Relaxed point defects in Zr2TiO6 (P42/mnm)

Each is one defect in a periodic cell, named by the atoms that it adds and removes. Nearby atoms may have rearranged, and its site needn't be the most stable one. Unless it was free, the lattice is the bulk crystal's, which may come from another functional.

O in place of one Ti atom (O49Ti7Zr16, charge -2), loosely relaxed in r2SCAN:
72
Lattice="-9.5517 0 0 0 -9.5517 0 -4.7758 -4.7758 9.4728" pbc="T T T"
O -3.303 -8.202 0.017
Ti -9.545 -4.783 0.005
Ti -4.795 -4.728 0.037
O -6.23 -6.254 0.115
O -8.161 -3.392 0.075
O -1.558 -1.486 0.078
O -5.756 -8.691 1.47
O -8.712 -5.756 1.506
O -3.883 -5.68 1.495
O -0.944 -3.905 1.484
O -5.647 -3.839 1.501
Zr -2.448 -2.421 1.547
O -3.943 -0.941 1.516
Zr -7.299 -7.28 1.613
Zr -2.329 -7.18 1.595
Zr -7.183 -2.32 1.594
O -8.393 -10.354 1.655
O -10.482 -8.459 1.931
Zr -9.539 -9.69 3.089
Zr -4.804 -4.853 3.149
O -11.038 -11.12 3.209
Zr -4.814 -9.513 3.154
O -6.311 -6.294 3.178
Zr -9.592 -4.746 3.159
O -8.074 -3.306 3.233
O -6.207 -11.07 3.307
O -8.053 -8.115 3.34
O -3.355 -8.054 3.251
O -11.098 -6.168 3.297
O -3.323 -3.358 3.289
O -3.81 -10.556 4.705
Ti -11.885 -7.241 4.722
O -8.594 -5.764 4.713
O -3.81 -5.791 4.721
O -5.757 -3.825 4.736
Ti -7.106 -2.448 4.745
Ti -2.441 -2.422 4.703
O -8.555 -10.583 4.826
O -10.512 -8.556 4.752
O -5.746 -8.559 4.778
Ti -7.192 -7.158 4.754
O -10.495 -3.794 4.773
O -11.026 -10.972 6.144
O -6.258 -11.045 6.25
O -3.257 -8.17 6.178
O -6.298 -6.164 6.214
O -3.2 -3.297 6.248
Zr -4.771 -9.589 6.316
Zr -9.496 -9.497 6.285
O -8.059 -8.037 6.256
O -11.019 -6.289 6.255
Zr -9.552 -4.817 6.321
Zr -4.63 -4.84 6.323
O -8.005 -3.392 6.274
O -3.952 -5.957 7.743
Zr -11.758 -11.767 7.826
O -5.4 -13.1 7.895
Zr -7.255 -11.908 7.906
Zr -12.011 -7.207 7.876
Zr -7.029 -7.072 7.918
O -10.415 -13.374 7.981
O -8.72 -10.528 7.97
O -13.366 -10.419 7.981
O -10.547 -8.778 7.989
O -5.663 -8.654 7.966
O -8.654 -5.703 7.992
O -4.793 -13.405 9.163
O -12.996 -12.845 9.231
O -6.208 -10.946 9.446
O -8.181 -8.196 9.395
O -10.95 -6.208 9.401
Ti -9.565 -4.833 9.46

O in place of one Ti atom (O49Ti7Zr16, charge -4), loosely relaxed in r2SCAN:
72
Lattice="-9.5517 0 0 0 -9.5517 0 -4.7758 -4.7758 9.4728" pbc="T T T"
Ti -4.75 -9.52 0.022
Ti -9.515 -4.77 0.016
Ti -4.817 -4.826 0.027
O -1.389 -6.192 0.076
O -3.407 -3.437 0.108
O -6.155 -1.417 0.083
O -8.009 -8.087 0.201
O -3.954 -5.752 1.545
O -8.571 -5.643 1.494
O -5.742 -3.966 1.516
O -0.849 -3.883 1.535
O -3.822 -0.893 1.498
O -5.603 -8.628 1.554
Zr -2.398 -7.217 1.604
Zr -7.033 -7.101 1.575
Zr -7.21 -2.399 1.596
Zr -2.266 -2.333 1.578
O -1.102 -8.644 1.728
O -8.65 -1.123 1.748
Zr -9.518 -9.513 3.045
Zr -4.719 -9.615 3.178
O -8.049 -8.037 3.238
Zr -9.492 -4.83 3.177
Zr -4.745 -4.734 3.216
O -3.287 -3.292 3.238
O -6.202 -11.068 3.253
O -11.04 -11.013 3.29
O -3.333 -8.066 3.31
O -11.04 -6.23 3.265
O -7.998 -3.391 3.295
O -6.249 -6.217 3.353
Ti -7.162 -11.921 4.746
O -5.729 -8.589 4.71
O -10.438 -3.782 4.703
Ti -11.899 -11.936 4.775
O -8.597 -10.603 4.753
O -3.795 -10.541 4.81
O -10.568 -8.592 4.792
Ti -11.915 -7.175 4.751
Ti -7.166 -7.188 4.762
O -8.565 -5.766 4.801
O -3.812 -5.781 4.764
O -5.734 -3.775 4.789
O -3.173 -3.433 6.095
O -6.326 -10.906 6.184
O -8.089 -8.159 6.176
O -10.95 -6.269 6.196
O -11.056 -11.097 6.296
Zr -9.594 -9.633 6.317
Zr -4.781 -9.483 6.336
O -3.292 -8.06 6.274
O -6.263 -6.36 6.29
Zr -9.561 -4.721 6.34
O -8.033 -3.307 6.282
Zr -4.813 -4.856 6.421
O -5.068 -12.675 7.626
O -13.146 -5.587 7.765
Zr -7.07 -11.901 7.888
Zr -11.894 -7.075 7.901
O -10.499 -13.453 8.005
Zr -12.205 -12.169 7.951
O -8.591 -10.472 7.985
O -13.394 -10.432 7.977
O -5.737 -8.728 8.007
O -10.391 -8.626 7.978
Zr -7.278 -7.261 7.954
O -8.692 -5.711 7.985
O -5.973 -4.177 8.165
O -8.192 -12.891 9.445
O -10.961 -10.984 9.369
O -12.922 -8.13 9.418
O -6.301 -6.391 9.399

O in place of one Ti atom (O49Ti7Zr16, charge -6), loosely relaxed in r2SCAN:
72
Lattice="-9.5517 0 0 0 -9.5517 0 -4.7758 -4.7758 9.4728" pbc="T T T"
O -3.348 -8.187 0.056
O -6.161 -6.193 0.08
Ti -0.07 -4.668 0.078
O -8.222 -3.271 0.226
O -1.487 -1.606 0.251
O -8.632 -5.727 1.451
O -3.808 -5.592 1.549
O -5.586 -3.802 1.533
Zr -2.582 -2.63 1.518
O -3.98 -1.048 1.521
O -5.689 -8.736 1.582
O -0.952 -8.47 1.623
Zr -7.196 -7.307 1.569
Zr -2.363 -7.132 1.586
O -0.965 -4.009 1.595
Zr -7.055 -2.23 1.587
O -8.406 -10.407 1.836
Zr -9.673 -9.526 3.028
O -11.129 -11.038 3.198
Zr -4.701 -9.635 3.222
O -3.308 -8.108 3.226
O -6.301 -6.254 3.24
Zr -9.36 -4.985 3.21
Zr -4.899 -4.769 3.227
O -7.987 -3.4 3.208
O -8.151 -8.005 3.292
O -11.008 -6.267 3.304
O -6.188 -11.092 3.367
O -3.321 -3.348 3.376
O -10.377 -3.762 4.557
O -8.678 -10.61 4.668
O -5.758 -8.694 4.746
O -3.791 -5.78 4.72
Ti -11.789 -2.42 4.696
Ti -7.339 -2.418 4.733
O -3.799 -10.649 4.835
O -10.504 -8.597 4.826
Ti -7.111 -7.289 4.828
Ti -2.446 -7.172 4.791
O -5.772 -3.789 4.821
O -8.63 -5.754 4.925
O -3.359 -8.201 6.116
O -6.106 -6.336 6.06
O -10.994 -11.059 6.228
O -6.603 -10.861 6.202
O -12.32 -3.668 6.216
O -8.206 -3.286 6.239
Zr -9.447 -9.585 6.324
O -7.995 -8.069 6.308
O -11.091 -6.331 6.288
Zr -9.846 -4.681 6.345
Zr -4.841 -9.851 6.433
Zr -4.681 -4.633 6.464
O -4.745 -12.089 7.231
O -3.915 -5.945 7.736
Zr -6.908 -12.186 7.843
O -6.292 -4.529 7.763
Zr -12.175 -11.92 7.889
Zr -12.168 -7.4 7.9
Zr -6.936 -6.764 7.931
O -8.736 -5.668 7.947
O -8.637 -10.575 8.036
O -10.468 -8.738 7.953
O -5.637 -8.593 7.989
O -10.45 -13.339 8.113
O -13.121 -10.048 8.075
O -8.146 -8.142 9.305
O -11.01 -6.222 9.343
O -6.141 -10.972 9.409
Ti -9.536 -9.658 9.419
Ti -9.553 -4.786 9.446
O -12.81 -12.873 9.464

O in place of one Ti atom (O49Ti7Zr16, charge -1, atomic moments summing to 0.9 μB), loosely relaxed in r2SCAN:
72
Lattice="-9.5517 0 0 0 -9.5517 0 -4.7758 -4.7758 9.4728" pbc="T T T"
O -3.337 -8.194 0.002
Ti -9.553 -4.783 0.007
Ti -4.778 -4.685 0.025
O -8.153 -3.414 0.048
O -1.536 -1.45 0.047
O -6.239 -6.244 0.067
O -5.767 -8.679 1.473
O -8.698 -5.759 1.505
O -3.901 -5.684 1.483
O -5.666 -3.851 1.492
O -0.927 -3.891 1.485
Zr -2.392 -2.366 1.539
O -3.936 -0.936 1.515
Zr -2.382 -7.186 1.599
Zr -7.208 -2.352 1.602
O -8.486 -0.894 1.632
Zr -7.161 -7.141 1.681
O -0.926 -8.46 1.821
Zr -9.518 -9.629 3.069
Zr -4.769 -4.782 3.13
O -11.032 -11.076 3.223
Zr -4.831 -9.53 3.155
O -6.266 -6.255 3.227
Zr -9.606 -4.765 3.16
O -6.231 -11.07 3.294
O -8.03 -8.102 3.31
O -3.358 -8.069 3.257
O -11.108 -6.185 3.287
O -8.072 -3.34 3.254
O -3.294 -3.335 3.259
O -3.819 -10.557 4.7
O -10.513 -8.547 4.739
Ti -11.889 -7.248 4.73
O -8.605 -5.778 4.717
O -3.807 -5.775 4.71
O -5.742 -3.812 4.72
Ti -2.431 -2.412 4.689
O -8.545 -10.571 4.819
O -5.756 -8.573 4.788
Ti -7.201 -7.172 4.78
O -10.512 -3.793 4.77
Ti -7.129 -2.451 4.75
O -11.019 -10.966 6.144
O -3.263 -8.172 6.19
O -11.022 -6.292 6.242
O -6.297 -6.165 6.221
O -3.23 -3.278 6.243
O -6.235 -11.085 6.273
Zr -4.773 -9.601 6.32
Zr -9.505 -9.488 6.268
O -8.061 -8.037 6.253
Zr -9.557 -4.818 6.328
Zr -4.631 -4.844 6.274
O -8.01 -3.397 6.284
O -3.921 -5.904 7.743
Zr -11.762 -11.766 7.789
Zr -7.279 -11.883 7.917
Zr -12.005 -7.201 7.882
Zr -7.038 -7.077 7.925
O -10.474 -13.399 7.98
O -5.364 -13.175 8.044
O -13.386 -10.468 7.988
O -8.713 -10.519 7.954
O -10.518 -8.747 7.975
O -5.668 -8.659 7.965
O -8.672 -5.712 7.992
O -4.699 -13.537 9.196
O -13.056 -12.921 9.295
O -8.165 -8.18 9.417
O -10.966 -6.216 9.43
O -6.215 -10.961 9.458
Ti -9.587 -4.845 9.465

O in place of one Ti atom (O49Ti7Zr16, charge -3, atomic moments summing to 0.9 μB), loosely relaxed in r2SCAN:
72
Lattice="-9.5517 0 0 0 -9.5517 0 -4.7758 -4.7758 9.4728" pbc="T T T"
Ti -4.751 -9.555 0.025
Ti -9.512 -4.779 0.022
O -8 -8.038 0.103
O -1.425 -6.181 0.073
Ti -4.816 -4.741 0.061
O -3.384 -3.404 0.098
O -6.156 -1.418 0.074
O -5.632 -8.649 1.538
O -8.596 -5.658 1.51
O -3.922 -5.698 1.542
O -5.729 -3.92 1.524
O -0.857 -3.875 1.527
O -3.821 -0.888 1.508
Zr -2.395 -7.206 1.627
Zr -7.082 -7.131 1.571
Zr -7.22 -2.375 1.613
Zr -2.246 -2.296 1.571
O -1.086 -8.639 1.705
O -8.668 -1.113 1.702
Zr -9.509 -9.518 3.026
Zr -4.754 -9.596 3.178
O -8.036 -8.056 3.229
Zr -9.527 -4.807 3.177
Zr -4.753 -4.728 3.2
O -3.272 -3.285 3.249
O -6.21 -11.075 3.263
O -11.011 -11.025 3.303
O -3.348 -8.059 3.315
O -11.035 -6.237 3.278
O -6.222 -6.232 3.326
O -8.013 -3.376 3.31
O -5.748 -8.621 4.741
O -3.777 -5.766 4.741
O -10.469 -3.801 4.743
Ti -11.915 -2.398 4.75
Ti -7.161 -11.95 4.762
O -8.549 -10.57 4.773
O -3.789 -10.547 4.779
O -10.555 -8.578 4.751
Ti -11.896 -7.216 4.753
Ti -7.141 -7.181 4.75
O -8.551 -5.765 4.771
O -5.73 -3.79 4.812
O -8.099 -8.106 6.181
O -10.964 -6.284 6.215
O -3.21 -3.367 6.172
O -11.029 -11.047 6.261
O -6.268 -10.998 6.253
Zr -9.591 -9.576 6.286
Zr -4.757 -9.543 6.339
O -3.277 -8.09 6.264
O -6.22 -6.369 6.253
Zr -9.529 -4.777 6.335
O -8.061 -3.291 6.292
Zr -4.695 -4.926 6.358
O -5.229 -12.84 7.814
O -13.228 -5.666 7.823
Zr -12.018 -12.063 7.931
Zr -7.225 -11.805 7.934
Zr -7.223 -7.259 7.938
Zr -11.909 -7.106 7.91
O -10.453 -13.46 7.994
O -13.422 -10.486 7.99
O -8.613 -10.399 7.971
O -5.716 -8.729 7.999
O -10.401 -8.616 7.985
O -8.657 -5.714 7.996
O -6.167 -4.282 7.959
O -10.913 -10.957 9.413
O -12.912 -8.169 9.439
O -6.278 -6.35 9.398
O -8.203 -12.869 9.469

Zr in place of one O atom (O47Ti8Zr17, charge +2), loosely relaxed in r2SCAN:
72
Lattice="-9.5517 0 0 0 -9.5517 0 -4.7758 -4.7758 9.4728" pbc="T T T"
Zr -9.451 -7.215 0.004
O -6.185 -6.08 0.002
Ti -0.107 -4.608 0.002
O -3.293 -3.434 0.001
O -6.238 -1.411 0.004
O -1.497 -1.372 0.002
Ti -4.849 -0.128 0.002
O -0.837 -8.488 1.443
O -5.625 -8.638 1.504
O -8.664 -5.836 1.47
O -4.015 -5.756 1.538
O -5.632 -3.829 1.494
O -3.917 -0.973 1.498
Zr -2.632 -7.243 1.627
O -0.872 -3.81 1.559
Zr -7.178 -2.476 1.616
Zr -2.352 -2.334 1.624
O -8.631 -0.969 1.553
Zr -6.805 -7.025 1.675
Zr -9.489 -9.421 3.137
O -6.297 -11.052 3.239
O -11.022 -10.94 3.225
Zr -4.798 -9.644 3.189
O -7.955 -8.035 3.199
O -11.118 -6.263 3.195
Zr -9.559 -4.867 3.157
Zr -4.715 -4.672 3.204
O -3.242 -3.275 3.236
O -3.341 -8.13 3.301
O -8.046 -3.384 3.255
O -6.221 -6.125 3.385
Ti -11.871 -11.93 4.72
Ti -7.195 -11.924 4.733
O -3.838 -10.601 4.736
O -8.559 -10.488 4.698
O -10.47 -8.488 4.701
Ti -2.419 -7.144 4.738
O -8.613 -5.825 4.739
O -10.517 -3.82 4.711
O -5.738 -8.597 4.763
Ti -7.089 -7.154 4.756
O -3.782 -5.713 4.773
O -5.695 -3.711 4.767
O -11.006 -10.897 6.095
O -3.268 -8.159 6.216
O -8.008 -8.06 6.24
O -11.069 -6.278 6.233
O -8.119 -3.35 6.169
O -6.34 -11.04 6.279
Zr -4.781 -9.642 6.321
Zr -9.493 -9.449 6.259
O -6.247 -6.164 6.256
Zr -9.572 -4.867 6.286
Zr -4.721 -4.646 6.328
O -3.179 -3.263 6.277
Zr -7.399 -12.016 7.847
Zr -11.58 -11.809 7.802
O -8.804 -10.542 7.933
O -5.641 -8.581 7.917
Zr -11.952 -7.252 7.854
Zr -7.136 -7.116 7.855
O -13.395 -5.735 7.913
O -10.405 -13.421 7.97
O -5.615 -13.278 8.035
O -13.444 -10.619 8.005
O -10.4 -8.596 7.977
O -8.693 -5.749 7.975
O -8.156 -13.013 9.471
O -6.44 -10.869 9.468
Ti -9.481 -9.446 9.467
O -12.913 -8.152 9.469
Ti -14.215 -5.126 9.465

Zr in place of one O atom (O47Ti8Zr17, charge +4), loosely relaxed in r2SCAN:
72
Lattice="-9.5517 0 0 0 -9.5517 0 -4.7758 -4.7758 9.4728" pbc="T T T"
Ti -0.126 -4.918 0.023
Ti -9.349 -9.363 0.061
O -3.342 -3.328 0.13
O -6.199 -1.487 0.127
O -7.975 -8.074 0.176
O -1.529 -6.228 0.164
O -0.862 -3.738 1.329
O -8.629 -1.049 1.315
O -5.544 -8.468 1.437
O -4.04 -5.875 1.442
Zr -2.727 -7.446 1.524
Zr -6.691 -6.752 1.493
Zr -7.238 -2.674 1.506
Zr -2.327 -2.139 1.52
O -10.327 -8.526 1.637
O -8.668 -5.786 1.637
O -5.775 -4.1 1.562
O -3.875 -0.817 1.57
Zr -9.474 -7.201 2.992
Zr -5.028 -9.553 3.12
Zr -4.535 -4.749 3.128
O -6.61 -10.882 3.201
O -1.683 -6.154 3.18
O -2.917 -3.496 3.197
Zr -9.02 -10.275 3.276
Zr -10.084 -4.239 3.265
O -8.36 -3.047 3.271
O -10.8 -1.685 3.274
O -3.396 -8.088 3.354
O -6.07 -6.292 3.363
O -10.026 -8.693 4.326
O -8.875 -5.692 4.389
O -3.858 -10.581 4.54
O -5.687 -3.765 4.537
Ti -2.439 -11.806 4.826
Ti -6.87 -7.205 4.818
Ti -2.67 -7.061 4.797
Ti -7.085 -2.525 4.834
O -5.751 -8.644 4.885
O -3.853 -5.708 4.907
O -10.564 -3.684 5.117
O -8.482 -10.696 5.155
O -10.953 -6.449 6.121
O -6.091 -11.205 6.196
O -11.212 -10.806 6.231
O -3.27 -8.136 6.249
O -8.121 -7.893 6.177
O -3.42 -3.149 6.18
Zr -9.595 -9.356 6.278
O -6.327 -6.102 6.319
Zr -9.41 -4.98 6.282
O -7.847 -3.533 6.273
Zr -4.592 -9.74 6.379
Zr -4.945 -4.579 6.418
Zr -11.92 -12.063 7.874
Zr -7.148 -11.838 7.896
O -8.54 -10.287 7.907
O -5.725 -8.825 7.93
Zr -7.103 -7.242 7.92
Zr -11.956 -7.059 7.894
O -13.334 -5.493 7.924
O -10.516 -4.052 7.909
O -10.37 -8.503 8.011
O -8.713 -5.832 8.042
O -5.571 -13.242 8.125
O -13.481 -10.622 8.083
O -10.865 -10.888 9.163
O -8.162 -12.995 9.274
O -12.888 -8.221 9.33
Ti -9.452 -9.455 9.353
O -6.209 -6.11 9.385
Ti -9.636 -4.882 9.393

Zr in place of one O atom (O47Ti8Zr17, charge +6), loosely relaxed in r2SCAN:
72
Lattice="-9.5517 0 0 0 -9.5517 0 -4.7758 -4.7758 9.4728" pbc="T T T"
Zr -9.499 -7.109 0.003
O -6.355 -6.149 0
O -1.576 -6.134 0
Ti -4.808 -4.699 0.001
Ti -9.55 -4.33 0
O -8.09 -3.308 -0.001
O -1.508 -1.521 0.003
O -6.183 -1.411 0.005
Ti -4.826 -0.084 0
O -0.693 -8.521 1.321
O -8.669 -5.849 1.407
O -8.624 -0.935 1.448
O -5.665 -8.603 1.486
O -4.156 -5.872 1.532
O -5.687 -3.896 1.512
O -0.859 -3.793 1.512
O -3.923 -0.955 1.503
Zr -2.482 -2.388 1.64
Zr -2.695 -7.244 1.66
Zr -7.1 -2.398 1.651
Zr -6.71 -6.915 1.812
Zr -9.424 -9.448 3.141
O -7.916 -7.989 3.138
O -11.127 -6.276 3.14
O -11.034 -10.962 3.17
Zr -4.827 -9.609 3.194
Zr -9.583 -4.864 3.175
Zr -4.707 -4.678 3.239
O -8.033 -3.368 3.242
O -3.228 -3.315 3.25
O -6.272 -11.052 3.264
O -3.337 -8.146 3.315
O -6.157 -6.119 3.497
Ti -11.878 -11.897 4.654
O -3.842 -10.6 4.732
O -8.525 -10.476 4.685
O -10.437 -8.493 4.655
Ti -2.411 -7.189 4.746
O -8.617 -5.824 4.73
O -10.525 -3.824 4.694
Ti -7.185 -2.412 4.726
O -5.751 -8.604 4.789
Ti -7.103 -7.126 4.82
O -3.745 -5.699 4.801
O -5.658 -3.719 4.805
O -10.946 -10.878 5.978
Zr -9.497 -9.44 6.236
O -8.008 -8.088 6.225
O -3.252 -8.145 6.229
O -11.038 -6.282 6.208
O -8.1 -3.376 6.157
O -6.342 -11.058 6.331
Zr -4.796 -9.647 6.298
O -6.263 -6.178 6.301
Zr -9.59 -4.837 6.277
Zr -4.656 -4.66 6.335
O -12.696 -3.211 6.335
Zr -11.478 -11.693 7.658
Zr -7.473 -12.009 7.812
Zr -11.875 -7.167 7.823
Zr -7.249 -7.162 7.831
O -8.942 -10.651 7.932
O -10.439 -13.385 7.985
O -10.468 -8.667 7.966
O -5.63 -8.569 7.958
O -13.405 -5.714 8.021
O -8.7 -5.735 7.975
O -13.446 -10.626 8.072
O -5.465 -13.297 8.158
O -8.082 -13.056 9.469
O -8.144 -8.28 9.467
Ti -4.882 -5.245 9.472

Zr in place of one O atom (O47Ti8Zr17, charge +3, atomic moments summing to 0.4 μB), loosely relaxed in r2SCAN:
72
Lattice="-9.5517 0 0 0 -9.5517 0 -4.7758 -4.7758 9.4728" pbc="T T T"
Zr -9.424 -7.224 0.004
O -6.228 -6.067 0
Ti -0.087 -4.582 0.002
O -6.219 -1.419 0.003
O -1.526 -1.403 0.002
Ti -4.835 -0.128 0.001
O -0.823 -8.5 1.426
O -5.657 -8.629 1.49
O -8.648 -5.853 1.471
O -4.052 -5.788 1.531
O -5.645 -3.841 1.503
O -3.917 -0.965 1.501
O -8.618 -0.928 1.523
Zr -2.631 -7.248 1.632
O -0.878 -3.818 1.558
Zr -7.173 -2.458 1.616
Zr -2.376 -2.356 1.631
Zr -6.76 -6.963 1.724
Zr -9.482 -9.429 3.148
O -6.294 -11.054 3.242
O -11.016 -10.952 3.215
Zr -4.813 -9.632 3.184
O -7.941 -8.015 3.173
O -11.119 -6.268 3.189
Zr -9.561 -4.866 3.162
Zr -4.714 -4.666 3.208
O -3.237 -3.284 3.242
O -3.347 -8.127 3.302
O -8.05 -3.377 3.252
O -6.192 -6.123 3.421
Ti -7.195 -11.925 4.732
O -3.837 -10.6 4.724
O -8.545 -10.476 4.695
O -10.461 -8.488 4.697
Ti -2.418 -7.146 4.739
O -8.614 -5.824 4.745
O -10.526 -3.824 4.707
Ti -11.88 -2.386 4.703
O -5.749 -8.601 4.769
Ti -7.102 -7.159 4.773
O -3.769 -5.701 4.778
O -5.686 -3.712 4.774
O -10.972 -10.897 6.056
O -3.273 -8.153 6.219
O -8.011 -8.06 6.232
O -11.069 -6.278 6.231
O -8.124 -3.35 6.168
O -6.341 -11.046 6.284
Zr -4.78 -9.645 6.313
Zr -9.49 -9.442 6.261
O -6.242 -6.172 6.262
Zr -9.583 -4.86 6.292
Zr -4.709 -4.654 6.322
O -12.718 -3.241 6.299
Zr -7.402 -12.022 7.84
Zr -11.534 -11.745 7.75
Zr -7.151 -7.137 7.846
O -8.834 -10.57 7.941
O -5.649 -8.592 7.913
Zr -11.947 -7.236 7.855
O -13.39 -5.702 7.947
O -10.435 -13.412 7.983
O -13.427 -10.637 8.003
O -10.416 -8.611 7.97
O -8.692 -5.742 7.972
O -5.598 -13.283 8.052
O -8.146 -13.021 9.471
O -6.39 -10.914 9.471
Ti -9.501 -9.448 9.471
O -8.084 -8.223 9.471
O -12.909 -8.133 9.471
Ti -14.305 -5.159 9.468

Zr in place of one O atom (O47Ti8Zr17, charge +5, atomic moments summing to 0.5 μB), loosely relaxed in r2SCAN:
72
Lattice="-9.5517 0 0 0 -9.5517 0 -4.7758 -4.7758 9.4728" pbc="T T T"
Ti -0.139 -4.921 0.022
Ti -9.34 -9.359 0.062
O -6.192 -1.492 0.132
O -7.958 -8.045 0.195
O -1.54 -6.232 0.171
O -3.344 -3.323 0.153
O -0.865 -3.743 1.332
O -8.619 -1.03 1.322
Zr -6.657 -6.712 1.426
O -4.085 -5.904 1.448
O -5.579 -8.472 1.461
Zr -2.742 -7.461 1.517
O -5.796 -4.128 1.55
Zr -7.232 -2.674 1.5
Zr -2.331 -2.137 1.525
O -10.335 -8.523 1.628
O -8.642 -5.79 1.629
O -3.862 -0.795 1.571
Zr -9.488 -7.171 2.958
Zr -5.011 -9.566 3.122
Zr -4.546 -4.752 3.127
O -6.63 -10.857 3.207
O -1.668 -6.177 3.155
O -2.94 -3.496 3.193
Zr -9.033 -10.324 3.283
Zr -10.079 -4.225 3.271
O -8.36 -3.046 3.27
O -10.789 -1.729 3.283
O -3.39 -8.097 3.36
O -6.145 -6.305 3.355
O -9.908 -8.7 4.293
O -8.871 -5.702 4.382
O -3.857 -10.582 4.548
O -5.695 -3.776 4.534
Ti -2.444 -11.807 4.829
Ti -2.705 -7.064 4.812
Ti -7.085 -2.532 4.842
O -5.762 -8.627 4.877
Ti -6.827 -7.149 4.887
O -3.875 -5.707 4.897
O -10.577 -3.696 5.122
O -8.481 -10.718 5.174
O -10.957 -6.467 6.105
O -6.082 -11.223 6.199
O -11.204 -10.801 6.22
O -8.107 -7.862 6.167
O -3.419 -3.153 6.174
Zr -9.579 -9.356 6.276
O -3.29 -8.129 6.259
O -6.256 -6.144 6.349
Zr -9.423 -4.99 6.282
O -7.834 -3.559 6.275
Zr -4.607 -9.737 6.389
Zr -4.941 -4.543 6.426
Zr -11.929 -12.072 7.858
Zr -7.158 -11.838 7.896
O -8.514 -10.251 7.9
O -5.74 -8.837 7.937
Zr -11.959 -7.052 7.897
O -13.318 -5.458 7.928
O -10.53 -4.066 7.907
O -10.36 -8.492 8.006
Zr -7.117 -7.256 7.951
O -8.714 -5.832 8.045
O -5.574 -13.235 8.139
O -13.479 -10.62 8.083
O -10.837 -10.882 9.115
O -8.191 -12.986 9.264
Ti -9.447 -9.441 9.345
O -12.893 -8.208 9.328
O -6.203 -6.115 9.386
Ti -9.645 -4.879 9.389

Ti in place of one O atom (O47Ti9Zr16, charge +2), relaxed in r2SCAN:
72
Lattice="-9.5517 0 0 0 -9.5517 0 -4.7758 -4.7758 9.4728" pbc="T T T"
Ti -9.483 -7.191 0.005
Ti -0.103 -4.672 0.002
O -3.301 -3.405 0.001
O -6.218 -1.431 0.004
O -1.474 -1.338 0.001
Ti -4.833 -0.128 0.002
O -0.768 -8.421 1.408
O -8.725 -5.906 1.43
O -5.675 -8.659 1.492
O -3.946 -5.717 1.524
O -5.644 -3.841 1.494
O -0.868 -3.819 1.549
O -3.906 -0.953 1.502
O -8.618 -0.929 1.529
Zr -2.587 -7.229 1.62
Zr -7.186 -2.467 1.605
Zr -2.347 -2.34 1.61
Zr -6.899 -7.064 1.657
Zr -9.496 -9.433 3.143
O -6.297 -11.055 3.241
O -11.021 -10.934 3.22
Zr -4.812 -9.623 3.182
O -7.965 -8.048 3.236
O -11.111 -6.265 3.22
Zr -9.568 -4.864 3.157
Zr -4.72 -4.691 3.19
O -8.049 -3.39 3.241
O -3.246 -3.271 3.234
O -3.338 -8.125 3.279
O -6.231 -6.149 3.333
Ti -11.883 -11.916 4.713
O -3.829 -10.586 4.73
O -8.574 -10.499 4.695
O -10.482 -8.506 4.71
Ti -2.417 -7.158 4.746
O -8.606 -5.81 4.744
O -10.513 -3.812 4.698
Ti -7.192 -2.386 4.726
O -5.736 -8.59 4.777
Ti -7.104 -7.144 4.761
O -3.797 -5.726 4.776
O -5.708 -3.729 4.76
O -11.014 -10.923 6.151
O -3.273 -8.166 6.231
O -8.018 -8.051 6.24
O -11.071 -6.28 6.231
O -8.115 -3.346 6.19
O -3.192 -3.275 6.237
O -6.333 -11.041 6.254
Zr -4.789 -9.641 6.321
Zr -9.497 -9.469 6.276
O -6.246 -6.159 6.261
Zr -9.584 -4.847 6.292
Zr -4.727 -4.662 6.323
Zr -11.682 -11.854 7.818
Zr -7.355 -12.004 7.851
O -8.726 -10.495 7.949
O -5.64 -8.592 7.926
Zr -11.96 -7.242 7.866
Zr -7.128 -7.12 7.866
O -13.382 -5.694 7.941
O -10.454 -13.441 7.982
O -13.507 -10.687 8.046
O -10.412 -8.606 7.978
O -8.682 -5.73 7.971
O -5.548 -13.207 8.066
O -8.155 -12.996 9.471
O -10.94 -10.906 9.471
O -6.382 -10.895 9.471
Ti -9.488 -9.456 9.467
O -12.903 -8.185 9.47
Ti -14.221 -5.002 9.469

Ti in place of one O atom (O47Ti9Zr16, charge +4), loosely relaxed in r2SCAN:
72
Lattice="-9.5517 0 0 0 -9.5517 0 -4.7758 -4.7758 9.4728" pbc="T T T"
O -1.342 -6.229 0.022
Ti -4.706 -4.805 0.001
O -3.322 -8.127 0.05
O -0.992 -3.859 1.416
O -8.511 -0.902 1.406
O -5.778 -8.666 1.493
Zr -7.178 -7.066 1.458
O -3.781 -5.674 1.492
O -8.656 -5.595 1.542
O -5.708 -3.954 1.475
Zr -7.076 -2.422 1.533
Zr -2.473 -2.37 1.523
O -3.864 -0.854 1.494
O -0.819 -8.731 1.599
Zr -2.254 -7.226 1.569
Zr -9.48 -9.957 3.107
Zr -4.834 -9.546 3.098
Zr -4.78 -4.781 3.091
Zr -9.625 -4.5 3.1
O -6.181 -11.088 3.228
O -3.364 -8.002 3.222
O -6.223 -6.357 3.178
O -3.364 -3.289 3.222
O -8.189 -3.088 3.203
O -10.987 -1.652 3.211
O -10.817 -6.397 3.379
O -10.476 -8.771 4.616
O -3.749 -10.483 4.698
O -5.793 -8.626 4.745
Ti -9.554 -7.155 4.685
Ti -2.731 -7.153 4.727
O -8.513 -5.576 4.676
O -5.829 -3.875 4.688
Ti -7.059 -2.403 4.739
Ti -2.526 -2.387 4.72
O -8.419 -10.476 4.78
Ti -6.87 -7.114 4.751
O -3.818 -5.717 4.76
O -10.637 -3.842 4.763
O -8.302 -7.894 6.11
O -10.8 -6.419 6.106
O -11.013 -11.103 6.209
O -6.153 -11.12 6.229
O -3.324 -8.052 6.221
O -8.079 -3.225 6.239
O -3.39 -3.245 6.207
O -6.24 -6.234 6.306
Zr -9.533 -9.734 6.367
Zr -4.78 -9.597 6.353
Zr -4.826 -4.721 6.384
Zr -9.575 -4.573 6.36
Zr -7.115 -11.95 7.923
Zr -12.001 -11.943 7.859
O -10.454 -8.718 7.946
O -5.764 -8.68 7.939
Zr -11.85 -7.182 7.885
Zr -7.233 -7.153 7.865
O -13.347 -5.65 7.938
O -10.502 -13.393 8.009
O -5.685 -13.441 8.023
O -8.565 -10.46 8.002
O -13.399 -10.417 7.983
O -8.648 -5.606 7.968
O -12.901 -8.118 9.424
O -8.215 -8.114 9.448
O -10.89 -6.225 9.44
O -6.2 -6.2 9.448
Ti -9.544 -14.303 9.468
O -12.963 -12.87 9.466
O -10.961 -10.983 9.45
Ti -4.771 -9.514 9.46
Ti -14.298 -4.815 9.469
